Relaxed crystal structures

Cs3MgF5 (I4/mcm), relaxed in r2SCAN:
{"group": "I4/mcm", "cell": {"a": 7.968, "c": 12.624}, "sites": [["Cs", "4a", 0, 0, 0.25], ["Cs", "8h", 0.1789, 0.6789, 0], ["Mg", "4b", 0, 0.5, 0.25], ["F", "4c", 0, 0, 0], ["F", "16l", 0.1318, 0.6318, 0.3385]]}

Cs3MgF5 (P4/mmm), relaxed in r2SCAN:
{"group": "P4/mmm", "cell": {"a": 4.202, "c": 10.384}, "sites": [["Mg", "1a", 0, 0, 0], ["F", "2f", 0, 0.5, 0], ["F", "2g", 0, 0, 0.1905], ["Cs", "2h", 0.5, 0.5, 0.2093], ["Cs", "1b", 0, 0, 0.5], ["F", "1d", 0.5, 0.5, 0.5]]}

MgSnF6 (Fm-3m), relaxed in r2SCAN:
{"group": "Fm-3m", "cell": {"a": 7.878}, "sites": [["Mg", "4a", 0, 0, 0], ["Sn", "4b", 0.5, 0.5, 0.5], ["F", "24e", 0.2507, 0, 0]]}
